Relaxed structures: amorphous SiO2/HfO2 with an oxide layer of 50% Gd and 50% Sn

Each slab has the added oxide between SiO2 below and HfO2 above. Learned potentials melted, quenched and relaxed it. DFT then relaxed only its middle, for up to 12 steps.

A slab (Gd4Hf24O110Si24Sn4), relaxed in r2SCAN:
166
Lattice="10.5 0 0 0 10.5 0 0 0 30" pbc="T T F"
O 2.502 4.258 5.401
O 5.231 5.897 5.623
O 10.445 3.09 5.82
Si 3.899 4.96 6.051
O 7.493 2.953 6.245
O 7.966 6.501 6.28
Si 1.437 3.488 6.414
O 4.702 3.563 6.378
Si 9.06 3.06 6.76
Si 6.396 6.218 6.767
O 0.376 6.528 6.793
O 3.147 6.063 7.024
O 2.119 2.193 7.079
Si 6.14 3.351 7.128
Si 9.309 6.097 7.163
O 9.16 4.525 7.405
O 5.918 7.503 7.623
O 6.425 4.864 7.705
Si 1.668 5.991 7.714
O 9.197 1.808 7.793
O 1.319 4.409 7.774
O 5.834 2.175 8.197
O 3.481 0.656 8.443
O 5.696 10.062 8.362
Si 2.323 1.757 8.631
O 9.209 6.753 8.611
Si 6.169 8.598 8.783
Si 5.029 0.92 8.862
O 7.749 8.847 8.974
O 0.892 1.212 9.152
O 1.892 6.64 9.193
Si 9.854 1.72 9.276
O 2.946 2.877 9.628
Si 8.571 7.649 9.778
O 9.226 0.484 10.107
O 9.556 3.106 10.063
O 5.277 8.257 10.137
O 5.066 1.295 10.459
O 1.111 4.614 10.467
Si 2.254 5.718 10.478
O 9.793 8.381 10.613
O 3.693 5.076 10.938
O 7.733 6.84 10.867
Sn 4.326 3.056 11.075
Si 9.853 9.933 11.15
Si 10.447 3.813 11.205
O 0.942 10.075 11.42
O 1.985 6.738 11.73
Si 4.95 8.466 11.719
O 0.673 2.595 12.015
O 3.567 9.312 11.977
O 6.036 3.615 12.064
O 9.789 5.012 12.143
O 6.371 9.098 12.357
Si 2.092 9.76 12.531
O 8.905 10.101 12.462
O 4.907 7.09 12.589
O 6.752 1.169 12.664
Sn 0.271 6.869 12.715
O 3.117 3.176 12.797
Gd 7.214 6.679 12.948
O 8.642 2.941 13.038
Si 7.368 10.238 12.998
Si 7.034 2.721 13.05
O 2.272 0.724 13.236
Si 1.779 2.265 13.166
Gd 3.357 5.53 13.337
O 9.216 7.666 13.526
O 1.401 8.63 13.506
O 0.997 5.493 14.026
Sn 9.812 4.132 14.239
O 0.97 2.714 14.514
O 8.106 5.276 14.484
O 6.601 2.938 14.596
O 4.919 4.986 14.622
O 7.442 9.97 14.578
Gd 10.456 8.912 15.354
Si 5.624 3.844 15.49
O 7.157 7.624 15.657
O 0.873 0.252 16.044
Si 7.256 9.25 16.033
O 4.621 2.702 16.08
O 9.598 3.578 16.161
O 9.872 6.555 16.204
Hf 7.921 5.981 16.346
Hf 0.458 2.099 16.627
O 1.445 7.953 16.736
O 8.738 9.529 16.714
O 6.33 4.618 16.758
O 5.976 9.705 16.837
O 1.843 5.296 17.027
Si 0.778 6.504 17.065
O 2.285 2.43 17.204
Si 3.856 2.22 17.375
O 4.149 0.806 18.087
Gd 2.153 9.837 18.197
O 10.404 1.129 18.309
O 7.729 5.954 18.439
O 4.158 3.275 18.627
O 0.139 6.278 18.582
O 7.388 0.72 18.672
O 4.013 8.673 18.713
O 0.462 3.594 18.816
O 4.112 5.766 18.762
O 7.462 8.672 18.837
Sn 9.051 10.047 18.822
O 7.593 3.488 18.942
Hf 2.36 4.688 18.907
O 0.25 8.983 18.873
Hf 5.735 9.854 18.859
Hf 5.874 4.7 19.004
Hf 9.267 4.69 19.251
O 2.176 0.916 19.977
Hf 0.424 2.003 20.19
O 2.12 6.143 20.207
Hf 3.962 7.315 20.194
O 5.572 0.84 20.35
Hf 3.9 1.941 20.325
Hf 7.426 1.971 20.257
Hf 7.547 7.315 20.296
Hf 0.453 7.505 20.284
O 5.911 6.111 20.383
O 9.22 0.853 20.475
O 2.33 3.393 20.647
O 9.22 6.084 20.622
O 5.668 3.394 20.66
O 2.223 8.562 20.692
O 5.7 8.613 20.679
O 9.283 3.346 20.763
O 9.183 8.613 20.768
O 0.469 2.209 22.356
O 3.966 2.209 22.356
O 7.468 2.211 22.355
O 0.47 7.459 22.358
O 3.967 7.459 22.359
O 7.471 7.46 22.358
O 7.473 4.738 22.55
O 7.473 9.986 22.549
O 0.474 4.736 22.552
O 3.973 4.735 22.552
O 0.472 9.985 22.552
O 3.972 9.985 22.552
Hf 2.222 3.621 22.842
Hf 5.723 3.622 22.839
Hf 9.223 3.623 22.84
Hf 2.222 8.871 22.843
Hf 5.722 8.873 22.841
Hf 9.222 8.872 22.842
Hf 0.473 0.958 23.94
Hf 3.973 0.958 23.94
Hf 7.473 0.958 23.938
Hf 0.474 6.207 23.942
Hf 3.974 6.206 23.942
Hf 7.474 6.207 23.941
O 2.219 2.251 24.315
O 5.72 2.252 24.311
O 9.22 2.252 24.311
O 2.22 7.5 24.317
O 5.72 7.502 24.314
O 9.222 7.502 24.315
O 2.225 5.059 24.367
O 5.725 5.06 24.366
O 9.224 5.061 24.365
O 2.223 10.309 24.366
O 5.724 10.31 24.365
O 9.222 10.31 24.365

A slab (Gd4Hf24O110Si24Sn4), relaxed in r2SCAN:
166
Lattice="10.5 0 0 0 10.5 0 0 0 29" pbc="T T F"
O 4.016 4.548 5.251
O 9.2 5.596 5.323
O 5.059 8.904 5.332
O 1.372 5.433 5.37
O 3.246 7.139 5.43
O 6.581 5.103 5.457
O 7.426 7.683 5.496
O 5.934 2.507 5.614
O 7.062 10.428 5.569
O 8.515 2.015 5.718
O 2.529 9.743 5.709
Si 2.9 5.617 5.838
O 0.161 3.307 5.891
Si 5.436 4.038 5.922
Si 7.759 6.128 5.905
O 0.315 0.647 6.021
Si 0.003 4.905 6.044
Si 3.629 8.592 6.002
Si 6.535 8.962 5.998
Si 7.073 1.446 6.148
Si 9.963 1.967 6.42
Si 1.467 10.311 6.794
O 5.168 4.098 7.537
O 2.956 5.472 7.463
O 7.894 6.068 7.516
O 0.84 8.974 7.512
O 10.377 5.223 7.643
O 3.792 8.636 7.638
O 6.391 8.9 7.637
O 7.075 1.338 7.767
O 2.117 0.875 7.867
O 9.82 1.981 8.041
O 5.305 6.587 7.997
O 4.625 1.343 8.346
Si 4.356 5.309 8.262
Si 5.158 8.145 8.379
Si 9.157 5.873 8.496
Si 0.023 8.784 8.948
Si 6.083 1.521 8.98
O 9.627 7.392 8.973
Si 3.21 1.082 9.081
O 9.721 10.202 9.275
Si 9.686 1.34 9.51
O 6.287 3.021 9.515
O 8.549 4.816 9.577
O 4.386 5.045 9.872
O 6.318 0.318 10.024
O 4.966 8.243 9.959
O 3.358 10.28 10.036
O 1.132 8.576 10.107
O 8.472 2.201 10.238
O 3.016 2.262 10.189
Si 7.628 3.622 10.226
O 0.344 1.765 10.574
Si 4.142 9.231 10.94
Si 5.138 4.826 11.322
O 6.766 4.355 11.438
Si 6.711 0.019 11.575
Si 1.439 8.146 11.634
O 8.089 9.685 11.653
Si 3.128 2.486 11.815
O 9.864 4.124 11.78
O 1.266 6.54 11.808
Si 0.157 2.7 11.912
O 3.043 8.51 11.915
O 5.33 9.61 12.024
O 4.361 3.564 12.081
O 5.061 6.112 12.24
O 1.688 3.075 12.328
O 6.696 1.36 12.387
O 0.521 8.933 12.692
O 3.489 1.244 12.759
Sn 10.239 5.787 12.759
O 9.784 1.856 12.983
O 8.799 7.083 13.038
Sn 9.057 9.058 13.276
Gd 5.425 7.723 13.581
Gd 6.094 2.638 13.912
O 7.133 9.111 14.144
Si 9.464 1.422 14.528
Gd 3.171 0.081 14.583
O 0.24 5.301 14.586
O 9.903 10.355 14.599
O 7.59 4.138 14.838
O 7.873 1.391 14.957
O 4.085 8.691 15.118
O 5.147 0.914 15.269
O 10.236 2.544 15.44
O 5.278 6.528 15.432
O 5.07 3.554 15.748
Sn 9.384 4.526 15.744
Hf 6.879 10.248 15.813
Hf 6.331 5.071 16.216
O 2.785 1.236 16.385
O 8.174 6.055 16.409
O 8.16 9.05 16.602
Hf 4.496 7.72 16.942
Hf 4.504 2.063 17.02
O 5.747 9.209 17.365
O 6.672 1.109 17.503
Gd 1.116 2.291 17.492
O 9.682 3.798 17.628
O 10.433 6.328 17.612
O 2.863 8.91 17.676
O 9.696 1.103 17.762
O 3.128 3.398 17.78
O 6.749 3.783 17.791
Hf 8.698 7.587 17.758
O 5.863 6.316 17.941
O 3.124 6.362 17.884
O 10.337 8.797 17.936
Hf 8.165 2.273 18.275
Sn 1.441 7.548 18.317
O 4.516 0.956 18.825
O 1.356 0.778 19.093
Hf 2.922 4.766 19.219
Hf 6.39 10.165 19.163
Hf 9.996 10.291 19.249
Hf 10.072 5.048 19.294
Hf 6.618 5.056 19.34
O 8.352 6.191 19.293
Hf 3.042 10.169 19.308
O 8.113 8.903 19.453
O 1.169 3.628 19.601
O 8.08 0.91 19.687
O 1.295 6.105 19.723
O 8.287 3.681 19.805
O 4.785 4.176 19.781
O 4.771 9.024 19.82
O 1.347 8.899 19.87
O 2.999 4.872 21.394
O 6.501 4.873 21.393
O 9.999 4.872 21.393
O 2.998 10.124 21.406
O 6.501 10.123 21.403
O 9.997 10.124 21.408
O 2.999 2.344 21.593
O 6.496 2.345 21.594
O 9.997 2.345 21.595
O 2.999 7.598 21.598
O 6.498 7.597 21.597
O 9.999 7.597 21.598
Hf 1.249 3.458 21.875
Hf 4.748 3.458 21.877
Hf 8.247 3.459 21.876
Hf 1.249 8.712 21.89
Hf 4.749 8.71 21.888
Hf 8.248 8.711 21.889
Hf 2.998 0.875 22.988
Hf 6.498 0.873 22.987
Hf 9.997 0.877 22.989
Hf 2.998 6.12 22.98
Hf 6.498 6.12 22.98
Hf 9.998 6.119 22.98
O 1.248 2.02 23.405
O 4.747 2.018 23.408
O 8.246 2.02 23.406
O 1.248 4.824 23.35
O 4.749 4.824 23.35
O 8.251 4.825 23.35
O 1.248 7.264 23.409
O 4.747 7.264 23.41
O 8.246 7.265 23.409
O 1.249 10.078 23.365
O 4.752 10.076 23.362
O 8.246 10.078 23.364

A slab (Gd4Hf24O110Si24Sn4), relaxed in r2SCAN:
166
Lattice="10.5 0 0 0 10.5 0 0 0 29" pbc="T T F"
O 4.233 2.712 5.246
O 6.726 3.791 5.176
O 1.91 1.123 5.636
O 9.252 4.657 5.673
O 4.84 5.424 5.84
Si 5.255 3.833 5.862
O 0.233 6.815 5.989
O 0.331 9.541 6.011
Si 3.357 1.663 6.162
Si 7.985 3.82 6.204
O 4.16 0.255 6.39
O 8.288 2.269 6.523
O 8.543 8.26 6.465
Si 10.364 5.351 6.628
Si 10.164 8.204 6.625
Si 1.011 0.326 6.737
O 1.026 4.237 6.771
O 6.202 9.382 6.864
O 4.175 7.852 6.996
Si 4.406 6.244 7.206
Si 4.647 9.438 7.243
O 10.489 1.35 7.443
O 2.946 2.609 7.444
O 5.408 3.419 7.458
Si 7.622 9.087 7.518
O 7.623 4.59 7.595
O 3.037 5.492 7.597
Si 8.918 1.454 7.761
Si 2.288 4.052 7.772
O 8.337 10.475 7.855
O 1.908 10.267 7.962
O 9.9 5.67 8.16
O 10.433 8.205 8.239
Si 6.268 4.406 8.448
O 5.475 5.844 8.415
O 4.267 9.809 8.785
O 7.386 8.302 8.903
Si 2.895 0.068 9.225
O 8.599 2.178 9.159
Si 10.288 6.881 9.166
O 1.948 4.069 9.395
O 3.469 1.557 9.642
O 6.134 3.678 9.876
O 1.18 6.529 9.876
O 9.276 7.305 10.345
Si 8.222 8.514 10.302
O 2.082 9.918 10.436
O 8.749 10.058 10.406
Si 8.263 1.147 10.455
Sn 5.032 2.199 10.601
Si 1.521 5.104 10.626
O 6.623 0.908 10.659
O 0.215 4.621 11.434
O 9.055 1.821 11.686
O 2.703 5.468 11.693
O 7.392 8.218 11.692
O 4.393 8.032 11.929
Si 2.271 10.382 11.991
O 3.798 0.442 12.093
Gd 5.592 9.668 12.165
O 1.098 0.979 12.281
O 5.276 2.751 12.423
O 7.578 5.565 12.565
Si 10.095 1.276 12.86
Sn 3.076 7.019 12.88
Si 7.712 7.093 12.943
O 1.971 9.075 12.918
Gd 9.513 4.661 13.165
O 9.242 7.244 13.471
O 9.484 10.466 13.529
Si 6.003 2.159 13.715
O 10.25 2.578 13.834
O 6.073 0.523 13.905
O 7.388 2.919 14.077
O 6.615 7.675 14.08
Gd 0.108 8.768 14.22
O 4.277 6.308 14.319
O 1.679 7.045 14.322
O 5.119 2.669 15.013
Si 5.62 6.714 15.087
O 0.713 4.679 15.173
O 2.409 1.985 15.287
O 6.419 5.405 15.612
Sn 0.574 2.748 15.716
Si 3.79 2.429 15.943
Hf 7.1 3.534 15.985
Gd 6.23 10.13 16.037
Hf 1.34 6.286 16.092
O 10.449 7.775 16.246
O 5.253 7.902 16.225
O 10.342 1.026 16.287
O 8.975 3.933 16.332
O 7.447 1.352 16.526
O 3.628 3.854 16.661
O 4.452 1.19 16.889
O 2.826 6.517 17.474
O 7.884 9.355 17.523
Hf 9.007 0.729 17.666
O 0.825 3.303 17.73
O 6.187 3.307 17.86
O 0.33 6.084 18.002
O 8.28 6.148 17.974
Sn 4.32 7.81 18.144
Hf 9.45 7.848 18.123
O 5.189 9.727 18.113
Hf 9.498 4.457 18.282
O 5.383 6.087 18.252
O 10.343 9.686 18.264
Hf 4.407 4.316 18.411
Si 4.22 0.835 18.538
O 8.897 2.552 18.552
O 2.849 10.475 18.633
O 3.515 2.352 18.924
Hf 1.612 2.836 19.508
Hf 1.664 6.274 19.515
O 2.757 8.011 19.487
Hf 6.821 9.553 19.49
O 7.892 0.695 19.585
Hf 7.127 2.684 19.581
O 2.818 4.65 19.604
Hf 6.951 6.157 19.557
Hf 1.348 9.68 19.55
O 8.039 7.956 19.701
O 5.367 0.955 19.806
O 8.103 4.479 19.826
O 0.237 7.829 19.943
O 0.646 1.061 19.995
O 0.313 4.438 20.007
O 5.506 7.917 19.98
O 5.612 4.328 20.092
O 1.458 2.696 21.64
O 6.708 2.699 21.639
O 1.456 6.186 21.641
O 6.707 6.189 21.641
O 1.454 9.687 21.637
O 6.704 9.692 21.636
O 4.181 2.689 21.84
O 9.429 2.69 21.834
O 4.178 6.186 21.84
O 9.429 6.189 21.837
O 4.176 9.685 21.834
O 9.428 9.69 21.828
Hf 0.042 0.94 22.119
Hf 5.29 0.936 22.121
Hf 0.045 4.439 22.124
Hf 5.295 4.439 22.127
Hf 0.041 7.939 22.12
Hf 5.29 7.936 22.123
Hf 2.706 2.686 23.227
Hf 7.957 2.688 23.224
Hf 2.705 6.184 23.229
Hf 7.956 6.189 23.226
Hf 2.704 9.683 23.224
Hf 7.955 9.689 23.219
O 1.408 0.94 23.593
O 3.849 0.931 23.647
O 6.659 0.942 23.593
O 9.101 0.936 23.645
O 1.411 4.439 23.602
O 6.662 4.442 23.603
O 9.104 4.437 23.647
O 1.408 7.936 23.596
O 6.66 7.943 23.594
O 9.101 7.942 23.645
O 3.854 4.434 23.653
O 3.849 7.936 23.651

A slab (Gd4Hf24O110Si24Sn4), relaxed in r2SCAN:
166
Lattice="10.5 0 0 0 10.5 0 0 0 30" pbc="T T F"
O 2.177 1.953 5.33
O 4.917 3.121 5.592
O 10.025 1.533 5.748
O 7.594 2.522 5.844
O 1.139 9.95 5.85
O 7.888 10.375 5.977
Si 1.027 1.058 6.108
Si 3.613 2.255 6.103
O 4.228 0.771 6.277
Si 8.544 1.323 6.393
Si 6.32 3.353 6.429
O 6.665 4.953 6.436
O 7.317 7.693 6.374
O 0.892 7.412 6.589
O 9.104 5.886 6.71
O 3.289 8.769 6.728
O 0.946 4.78 6.931
Si 1.653 8.799 6.897
Si 7.544 6.204 7.017
Si 7.343 9.203 6.977
Si 0.102 6.146 7.238
Si 4.272 9.977 7.247
O 3.107 3.1 7.403
O 5.803 9.532 7.369
O 1.308 1.248 7.714
O 6.145 2.661 7.907
Si 2.081 4.221 7.938
O 8.712 1.345 8.037
O 3.034 5.487 8.294
O 8.376 9.32 8.257
O 1.35 9.315 8.439
O 3.615 0.023 8.632
O 7.179 6.339 8.596
Si 2.012 0.276 8.825
O 10.498 6.438 8.818
Si 8.544 0.18 9.161
O 1.182 3.674 9.2
Si 6.424 2.086 9.389
O 5.038 5.703 9.595
O 7.076 0.599 9.714
O 2.096 1.358 10.046
Si 3.405 5.551 10.015
Si 6.355 6.527 9.978
O 5.036 1.962 10.21
O 9.745 10.469 10.185
O 7.466 3.019 10.284
Si 0.262 6.572 10.36
Si 1.876 2.903 10.458
O 1.881 6.468 10.524
O 3.186 3.961 10.589
O 6.094 8.05 10.617
O 10.169 7.944 11.005
O 1.67 9.557 11.033
O 9.883 5.459 11.165
O 7.193 5.834 11.215
Si 0.096 9.511 11.21
O 3.909 6.118 11.581
Si 4.944 1.399 11.742
O 1.04 2.851 11.832
O 5.25 10.314 11.81
Si 7.676 2.633 11.852
Si 8.532 5.457 12.033
Gd 2.869 8.022 12.065
Si 5.938 8.84 12.058
O 8.591 1.395 12.234
O 6.181 2.33 12.449
O 3.71 2.068 12.478
O 8.259 3.934 12.613
Gd 4.616 4.317 12.583
O 10.136 9.938 12.72
O 7.335 8.966 12.89
O 4.897 8.113 13.056
Si 9.422 0.689 13.43
O 8.676 6.211 13.468
Sn 1.804 2.337 13.598
O 2.884 4.116 13.806
O 2.115 0.355 13.867
O 2.42 7.247 13.998
O 0.399 4.273 14.093
O 10.261 1.703 14.35
Si 7.548 9.223 14.493
O 8.373 0.143 14.602
O 5.501 5.089 14.55
Sn 1.821 5.535 14.718
Sn 9.228 4.908 14.843
Gd 4.503 7.524 15.234
O 5.259 1.986 15.335
O 8.377 8.103 15.295
O 6.147 9.363 15.272
O 2.046 2.295 15.636
Hf 2.002 0.007 15.753
O 7.966 3.737 15.789
O 0.741 9.019 15.799
O 3.692 9.467 15.834
Hf 5.89 3.723 15.864
O 0.072 6.07 15.955
O 3.168 5.861 16.125
Hf 5.214 0.302 16.413
Gd 9.062 1.759 16.627
Hf 9.804 8.072 16.605
O 7.048 1.005 17.189
O 0.515 0.848 17.276
O 3.4 1.012 17.366
O 10.366 3.509 17.372
O 4.999 4.104 17.537
Hf 1.793 2.455 17.575
O 5.045 7.052 17.837
Hf 3.729 5.525 18.012
O 9.205 6.626 17.993
Sn 0.324 5.324 18.133
O 9.271 9.328 18.069
O 1.71 6.856 18.213
O 2.115 4.278 18.318
O 5.323 9.843 18.264
O 1.934 9.606 18.844
Hf 7.023 0.327 19.133
O 8.906 1.327 19.181
Hf 0.127 10.495 19.209
Hf 3.673 0.153 19.264
O 1.859 1.601 19.433
O 5.392 1.486 19.532
Hf 5.507 7.589 19.72
Hf 8.816 7.5 19.796
O 7.198 8.822 19.785
Hf 1.983 7.837 19.907
O 10.452 5.862 20.028
O 3.717 6.101 19.989
O 7.127 6.225 20.036
O 0.056 8.599 20.179
O 3.847 8.741 20.155
O 0.141 3.33 20.933
O 3.66 3.397 20.928
O 7.172 3.381 20.899
O 0.089 0.775 21.131
O 3.571 0.867 21.18
O 7.235 0.852 21.155
Hf 8.898 2.364 21.337
Hf 1.912 2.419 21.373
Hf 5.412 2.426 21.364
O 1.883 6.823 21.741
O 5.385 6.823 21.735
O 8.897 6.819 21.74
Hf 0.154 5.286 21.939
Hf 3.654 5.289 21.938
Hf 7.159 5.287 21.937
O 1.903 4.3 22.436
O 5.404 4.303 22.435
O 8.903 4.296 22.445
O 1.887 9.394 22.417
O 5.393 9.395 22.406
O 8.887 9.39 22.42
Hf 0.133 10.492 22.965
Hf 3.635 10.495 22.954
Hf 7.136 10.494 22.966
O 1.893 1.33 23.12
O 5.392 1.33 23.122
O 8.894 1.326 23.138
Hf 1.89 7.726 23.546
Hf 5.391 7.731 23.541
Hf 8.893 7.722 23.548
O 0.144 6.471 23.684
O 3.644 6.475 23.678
O 7.144 6.477 23.675
O 0.14 8.912 24.266
O 3.646 8.917 24.258
O 7.133 8.915 24.266

A slab (Gd4Hf24O110Si24Sn4), relaxed in r2SCAN:
166
Lattice="10.5 0 0 0 10.5 0 0 0 29" pbc="T T F"
O 7.251 0.693 5.144
O 4.544 0.043 5.227
O 0.292 7.362 5.174
O 1.915 9.595 5.299
O 9.718 9.804 5.259
O 3.735 7.748 5.369
O 5.562 2.706 5.617
O 0.119 4.393 5.592
Si 0.486 8.895 5.744
Si 3.477 9.357 5.749
Si 5.759 1.071 5.78
Si 8.717 0.44 5.875
O 9.642 1.796 5.874
O 4.323 5.068 5.874
Si 0.344 5.976 6.071
Si 3.5 6.407 6.33
Si 5.507 4.121 6.489
O 1.92 6.02 6.548
Si 10.071 3.192 6.586
O 6.832 5.11 6.621
O 9.479 6.137 7
O 8.28 10.356 7.347
O 5.866 0.78 7.377
O 8.721 3.647 7.351
O 0.529 8.757 7.378
O 3.595 9.379 7.378
Si 8.234 5.179 7.488
O 0.654 3.058 7.802
O 4.152 6.838 7.758
O 6.113 8.684 7.763
O 5.189 3.599 7.997
Si 6.819 10.139 8.03
Si 4.563 8.34 8.182
O 0.574 0.648 8.374
Si 0.458 9.596 8.75
Si 0.639 2.092 9.128
O 8.198 5.465 9.065
Si 5.091 4.194 9.515
O 5.722 5.731 9.585
O 9.701 9.075 9.615
O 6.751 10.343 9.618
O 4.287 8.696 9.706
O 1.724 9.33 9.813
O 9.811 2.108 10.098
O 1.877 2.356 10.106
Si 7.19 6.13 10.101
O 6.231 3.239 10.186
O 7.613 7.681 10.23
O 3.739 4.238 10.366
Si 3.102 9.291 10.646
Si 8.875 8.496 10.86
Si 6.621 10.21 11.209
O 3.652 0.201 11.311
Si 6.656 2.754 11.643
Sn 2.283 3.633 11.62
O 7.393 5.558 11.629
O 8.176 9.818 11.623
Si 9.755 2.559 11.669
O 6.31 1.187 11.77
O 8.21 3.004 11.947
O 0.228 3.852 11.896
O 3.171 8.254 11.907
O 5.75 9.034 11.902
O 4.986 6.402 12.105
O 9.631 7.813 12.099
Si 4.645 7.943 12.522
Si 6.075 5.354 12.639
O 5.795 3.736 12.675
O 10.042 1.445 12.832
Si 3.595 0.685 12.882
O 2.941 2.205 12.948
O 2.452 4.985 13.081
Gd 8.937 6.016 13.585
O 2.388 10.334 13.578
Gd 9.311 9.754 13.658
O 4.934 0.687 13.844
O 6.653 5.804 14.049
O 4.753 8.096 14.105
O 7.666 0.864 14.317
O 8.178 8.018 14.475
Sn 1.605 1.278 14.679
O 8.356 3.999 14.731
O 0.7 3.081 14.877
Sn 1.586 4.946 14.857
Si 6.14 0.698 14.968
Hf 9.194 2.26 14.954
O 10.451 6.021 15.117
O 10.382 0.415 15.192
Sn 6.351 7.93 15.249
O 6.185 9.825 15.852
Gd 6.449 4.235 15.954
O 5.984 1.856 16.119
O 2.907 5.51 16.132
O 2.822 1.267 16.16
O 6.011 6.378 16.313
O 9.042 2.162 16.85
Gd 9.712 6.346 17.711
O 4.951 4.588 17.798
O 7.775 4.849 17.759
O 1.171 7.414 17.763
O 7.742 7.643 17.776
O 0.894 4.81 17.862
O 4.404 9.927 17.912
O 0.876 10.069 17.888
Hf 2.678 0.644 18.008
Hf 2.624 6.095 18.049
Hf 5.995 0.738 18.105
O 4.374 7.165 18.133
O 7.948 10.481 18.069
Hf 9.851 0.918 18.253
Hf 6.207 6.348 18.338
O 1.259 2.002 18.54
O 4.152 1.858 18.674
O 6.524 2.473 19.054
Hf 4.678 3.58 19.418
Hf 0.79 3.687 19.448
Hf 0.963 8.691 19.433
Hf 7.957 8.893 19.412
O 9.528 2.466 19.516
Hf 8.008 3.755 19.469
O 9.672 7.747 19.469
Hf 4.335 8.669 19.529
O 2.777 4.605 19.705
O 2.614 7.527 19.805
O 6.217 7.749 19.804
O 9.666 4.986 19.881
O 2.675 10.116 19.899
O 9.722 10.223 19.94
O 6.123 10.258 19.891
O 6.266 4.947 19.974
O 0.955 3.776 21.569
O 4.454 3.774 21.567
O 7.952 3.777 21.57
O 0.956 9.027 21.566
O 4.453 9.023 21.567
O 7.952 9.026 21.564
O 0.955 1.053 21.761
O 4.454 1.05 21.762
O 7.953 1.052 21.761
O 0.953 6.301 21.76
O 4.454 6.299 21.761
O 7.953 6.301 21.761
Hf 2.702 5.185 22.05
Hf 9.703 10.439 22.048
Hf 6.202 5.185 22.052
Hf 9.702 5.187 22.052
Hf 2.703 10.436 22.052
Hf 6.203 10.436 22.052
Hf 0.955 7.772 23.148
Hf 7.954 7.772 23.148
Hf 0.955 2.522 23.152
Hf 4.454 2.521 23.15
Hf 7.954 2.521 23.152
Hf 4.454 7.769 23.151
O 2.704 3.813 23.523
O 6.201 3.812 23.524
O 9.703 3.815 23.525
O 2.703 9.062 23.524
O 6.204 9.063 23.523
O 9.703 9.065 23.518
O 2.704 1.372 23.579
O 6.204 1.371 23.578
O 9.704 1.373 23.576
O 2.703 6.621 23.575
O 6.204 6.622 23.577
O 9.704 6.624 23.576
